Relaxed surfaces of Mg4Rh7As6 (Im-3m)

Miller indices refer to the conventional cell with roughly a = 8.1 Å. A slab's termination, or an adsorbate's site, needn't be the most stable one. Unless it was free, the lattice is the bulk crystal's, which may come from another functional.

A (111) slab (24 As, 16 Mg and 28 Rh atoms), relaxed in RPBE with the first 47 atoms held:
68
Lattice="11.6024 0 0 5.8012 10.0479 0 0 0 22.9355" pbc="T T F"
As 11.602 4.486 5.875
As 9.686 7.805 5.875
As 13.519 7.805 5.875
Mg 0 0 5.971
Mg 8.78 5.069 6.343
Mg 14.424 5.069 6.343
Mg 11.602 9.957 6.343
As 3.927 2.267 6.425
As 7.676 2.267 6.425
Rh 10.187 2.541 6.358
Rh 13.018 2.541 6.358
As 5.801 5.514 6.425
Rh 7.294 7.552 6.358
Rh 15.911 7.552 6.358
Rh 8.709 10.003 6.358
Rh 14.496 10.003 6.358
Rh 11.602 6.699 7.383
As 1.825 1.054 8.288
As 9.777 1.054 8.288
As 5.801 7.94 8.288
Rh 4.351 0.837 8.595
Rh 7.251 0.837 8.595
Rh 2.901 3.349 8.595
Mg 5.801 3.349 8.595
Rh 8.702 3.349 8.595
Mg 11.602 3.349 8.595
Rh 4.351 5.861 8.595
Rh 7.251 5.861 8.595
Mg 8.702 8.373 8.595
Mg 14.503 8.373 8.595
As 9.777 5.645 8.901
As 13.428 5.645 8.901
As 11.602 8.806 8.901
Rh 0 0 9.779
As 5.801 1.241 10.657
As 3.976 4.403 10.657
As 7.627 4.403 10.657
Mg 2.901 1.675 10.963
Mg 8.702 1.675 10.963
Rh 10.152 4.187 10.963
Rh 13.053 4.187 10.963
Mg 5.801 6.699 10.963
Rh 8.702 6.699 10.963
Mg 11.602 6.699 10.963
Rh 14.503 6.699 10.963
Rh 10.152 9.211 10.963
Rh 13.053 9.211 10.963
As 11.602 2.097 11.292
As 7.617 8.999 11.292
As 15.587 8.999 11.292
Rh 5.801 3.349 12.179
As 11.602 4.506 13.119
As 9.703 7.795 13.119
As 13.502 7.795 13.119
Rh 2.927 0.049 13.226
Rh 8.675 0.049 13.226
Mg 5.801 0.067 13.225
Rh 1.506 2.511 13.226
Rh 10.097 2.511 13.226
Mg 2.959 4.99 13.225
Mg 8.644 4.99 13.225
Rh 4.38 7.489 13.226
Rh 7.223 7.489 13.226
Mg 0 0 13.613
As 3.899 2.251 13.683
As 7.703 2.251 13.683
As 5.801 5.546 13.683
Rh 11.602 6.699 14.067

A (111) slab (24 As, 16 Mg and 28 Rh atoms), relaxed in RPBE with the first 35 atoms held:
68
Lattice="11.6024 0 0 5.8012 10.0479 0 0 0 22.9355" pbc="T T F"
Rh 11.602 6.699 6.373
Mg 0 0 6.845
As 3.899 2.251 6.763
As 7.704 2.251 6.763
As 5.801 5.546 6.763
Rh 2.923 0.047 7.218
Rh 8.679 0.047 7.218
Mg 5.801 0.069 7.211
Rh 1.503 2.508 7.218
Rh 10.1 2.508 7.218
Mg 2.96 4.989 7.211
Mg 8.642 4.989 7.211
Rh 4.381 7.493 7.218
Rh 7.222 7.493 7.218
As 11.602 4.503 7.314
As 9.701 7.796 7.314
As 13.504 7.796 7.314
Rh 5.801 3.349 8.288
As 11.602 2.108 9.166
As 7.627 8.994 9.166
As 15.578 8.994 9.166
Mg 2.901 1.675 9.472
Mg 8.702 1.675 9.472
Rh 10.152 4.187 9.472
Rh 13.053 4.187 9.472
Mg 5.801 6.699 9.472
Rh 8.702 6.699 9.472
Mg 11.602 6.699 9.472
Rh 14.503 6.699 9.472
Rh 10.152 9.211 9.472
Rh 13.053 9.211 9.472
As 5.801 1.241 9.779
As 3.976 4.403 9.779
As 7.627 4.403 9.779
Rh 0 0 10.657
As 9.786 5.65 11.479
As 13.419 5.65 11.479
As 11.602 8.796 11.479
Rh 4.346 0.868 11.818
Rh 7.257 0.868 11.818
Rh 2.924 3.329 11.818
Rh 8.678 3.329 11.818
Mg 11.602 3.446 11.844
Rh 4.38 5.851 11.818
Rh 7.222 5.851 11.818
Mg 8.786 8.325 11.844
Mg 14.419 8.325 11.844
Mg 5.801 3.349 12.062
As 1.818 1.05 12.151
As 9.784 1.05 12.151
As 5.801 7.948 12.151
Rh 11.602 6.699 13.007
As 3.913 2.259 14.03
As 7.69 2.259 14.03
Mg 8.786 5.073 14.048
Mg 14.419 5.073 14.048
As 5.801 5.53 14.03
Mg 11.602 9.951 14.048
Rh 10.19 2.546 14.062
Rh 13.015 2.546 14.062
Rh 7.3 7.552 14.062
Rh 15.905 7.552 14.062
Rh 8.712 9.998 14.062
Rh 14.493 9.998 14.062
Mg 0 0 14.459
As 11.602 4.496 14.554
As 9.695 7.8 14.554
As 13.51 7.8 14.554

A (111) slab with CO added as an adsorbate (24 As, 1 C, 16 Mg, 1 O and 28 Rh atoms), relaxed in RPBE with the first 35 atoms held:
70
Lattice="11.6024 0 0 5.8012 10.0479 0 0 0 22.9355" pbc="T T F"
Rh 11.602 6.699 6.373
Mg 0 0 6.845
As 3.899 2.251 6.763
As 7.704 2.251 6.763
As 5.801 5.546 6.763
Rh 2.923 0.047 7.218
Rh 8.679 0.047 7.218
Mg 5.801 0.069 7.211
Rh 1.503 2.508 7.218
Rh 10.1 2.508 7.218
Mg 2.96 4.989 7.211
Mg 8.642 4.989 7.211
Rh 4.381 7.493 7.218
Rh 7.222 7.493 7.218
As 11.602 4.503 7.314
As 9.701 7.796 7.314
As 13.504 7.796 7.314
Rh 5.801 3.349 8.288
As 11.602 2.108 9.166
As 7.627 8.994 9.166
As 15.578 8.994 9.166
Mg 2.901 1.675 9.472
Mg 8.702 1.675 9.472
Rh 10.152 4.187 9.472
Rh 13.053 4.187 9.472
Mg 5.801 6.699 9.472
Rh 8.702 6.699 9.472
Mg 11.602 6.699 9.472
Rh 14.503 6.699 9.472
Rh 10.152 9.211 9.472
Rh 13.053 9.211 9.472
As 5.801 1.241 9.779
As 3.976 4.403 9.779
As 7.627 4.403 9.779
Rh 0 0 10.657
As 13.414 5.644 11.488
As 9.78 5.657 11.477
As 11.597 8.802 11.472
Rh 4.338 0.877 11.814
Rh 7.257 0.876 11.819
Rh 8.691 3.334 11.817
Rh 4.373 5.83 11.823
Rh 7.217 5.853 11.817
Mg 14.413 8.321 11.839
Mg 8.766 8.355 11.833
Rh 2.853 3.321 11.872
Mg 11.61 3.477 11.882
Mg 5.817 3.361 12.015
As 9.793 1.053 12.147
As 5.794 7.938 12.147
As 1.801 1.079 12.175
Rh 11.595 6.703 12.983
As 4.045 2.278 13.976
As 7.745 2.26 14.028
Rh 10.236 2.566 14.043
Mg 8.752 5.073 14.05
As 5.809 5.537 14.037
Mg 11.628 9.933 14.042
Mg 14.403 5.076 14.085
Rh 15.913 7.548 14.065
Rh 7.304 7.564 14.057
Rh 8.742 10.028 14.08
Rh 14.514 9.999 14.056
Rh 1.536 2.518 14.358
Mg 5.808 10.029 14.446
As 9.695 7.816 14.517
As 13.514 7.797 14.541
As 11.528 4.572 14.58
C 1.464 2.234 16.207
O 1.481 2.064 17.359

A (111) slab with CO added as an adsorbate (24 As, 1 C, 16 Mg, 1 O and 28 Rh atoms), relaxed in RPBE with the first 47 atoms held:
70
Lattice="11.6024 0 0 5.8012 10.0479 0 0 0 22.9355" pbc="T T F"
As 11.602 4.486 5.875
As 9.686 7.805 5.875
As 13.519 7.805 5.875
Mg 0 0 5.971
Mg 8.78 5.069 6.343
Mg 14.424 5.069 6.343
Mg 11.602 9.957 6.343
As 3.927 2.267 6.425
As 7.676 2.267 6.425
Rh 10.187 2.541 6.358
Rh 13.018 2.541 6.358
As 5.801 5.514 6.425
Rh 7.294 7.552 6.358
Rh 15.911 7.552 6.358
Rh 8.709 10.003 6.358
Rh 14.496 10.003 6.358
Rh 11.602 6.699 7.383
As 1.825 1.054 8.288
As 9.777 1.054 8.288
As 5.801 7.94 8.288
Rh 4.351 0.837 8.595
Rh 7.251 0.837 8.595
Rh 2.901 3.349 8.595
Mg 5.801 3.349 8.595
Rh 8.702 3.349 8.595
Mg 11.602 3.349 8.595
Rh 4.351 5.861 8.595
Rh 7.251 5.861 8.595
Mg 8.702 8.373 8.595
Mg 14.503 8.373 8.595
As 9.777 5.645 8.901
As 13.428 5.645 8.901
As 11.602 8.806 8.901
Rh 0 0 9.779
As 5.801 1.241 10.657
As 3.976 4.403 10.657
As 7.627 4.403 10.657
Mg 2.901 1.675 10.963
Mg 8.702 1.675 10.963
Rh 10.152 4.187 10.963
Rh 13.053 4.187 10.963
Mg 5.801 6.699 10.963
Rh 8.702 6.699 10.963
Mg 11.602 6.699 10.963
Rh 14.503 6.699 10.963
Rh 10.152 9.211 10.963
Rh 13.053 9.211 10.963
As 11.626 2.113 11.296
As 7.607 9.004 11.284
As 15.582 8.999 11.288
Rh 5.804 3.352 12.14
As 11.562 4.606 13.066
As 9.667 7.836 13.118
As 13.508 7.797 13.124
Mg 5.809 0.03 13.236
Rh 2.911 0.096 13.189
Rh 8.675 0.054 13.227
Rh 10.104 2.55 13.239
Mg 2.98 4.972 13.239
Mg 8.611 5.008 13.224
Rh 4.374 7.499 13.229
Rh 7.206 7.511 13.221
Rh 13.027 2.598 13.486
As 7.713 2.263 13.646
Mg 17.379 10.044 13.588
As 4.005 2.225 13.698
As 5.793 5.548 13.673
Rh 11.571 6.776 14.071
C 12.842 2.378 15.337
O 12.707 2.287 16.49

A (111) slab with CO added as an adsorbate (24 As, 1 C, 16 Mg, 1 O and 28 Rh atoms), relaxed in RPBE with the first 35 atoms held:
70
Lattice="11.6024 0 0 5.8012 10.0479 0 0 0 22.9355" pbc="T T F"
Rh 11.602 6.699 6.373
Mg 0 0 6.845
As 3.899 2.251 6.763
As 7.704 2.251 6.763
As 5.801 5.546 6.763
Rh 2.923 0.047 7.218
Rh 8.679 0.047 7.218
Mg 5.801 0.069 7.211
Rh 1.503 2.508 7.218
Rh 10.1 2.508 7.218
Mg 2.96 4.989 7.211
Mg 8.642 4.989 7.211
Rh 4.381 7.493 7.218
Rh 7.222 7.493 7.218
As 11.602 4.503 7.314
As 9.701 7.796 7.314
As 13.504 7.796 7.314
Rh 5.801 3.349 8.288
As 11.602 2.108 9.166
As 7.627 8.994 9.166
As 15.578 8.994 9.166
Mg 2.901 1.675 9.472
Mg 8.702 1.675 9.472
Rh 10.152 4.187 9.472
Rh 13.053 4.187 9.472
Mg 5.801 6.699 9.472
Rh 8.702 6.699 9.472
Mg 11.602 6.699 9.472
Rh 14.503 6.699 9.472
Rh 10.152 9.211 9.472
Rh 13.053 9.211 9.472
As 5.801 1.241 9.779
As 3.976 4.403 9.779
As 7.627 4.403 9.779
Rh 0 0 10.657
As 13.418 5.649 11.49
As 9.794 5.654 11.478
As 11.601 8.796 11.49
Rh 4.322 0.839 11.849
Rh 7.238 0.883 11.827
Rh 2.888 3.324 11.849
Rh 8.692 3.332 11.817
Mg 11.608 3.425 11.825
Rh 4.384 5.827 11.827
Rh 7.231 5.862 11.817
Mg 8.77 8.34 11.825
Mg 14.433 8.333 11.826
Mg 5.85 3.378 11.986
As 9.785 1.06 12.142
As 5.81 7.944 12.142
As 1.847 1.066 12.177
Rh 11.616 6.707 13.013
As 4.108 2.372 13.943
Mg 8.799 5.08 14.042
As 7.745 2.277 14.051
Rh 10.242 2.563 14.052
Mg 14.454 5.086 14.077
As 5.844 5.569 14.051
Rh 7.341 7.588 14.052
Rh 15.917 7.553 14.054
Mg 11.632 9.975 14.077
Rh 14.499 10.008 14.054
Rh 2.911 0.088 14.287
Rh 1.532 2.478 14.287
Mg 17.329 10.005 14.439
As 11.641 4.479 14.523
As 9.7 7.842 14.522
As 13.524 7.808 14.528
C 1.974 1.139 15.761
O 1.932 1.115 16.948
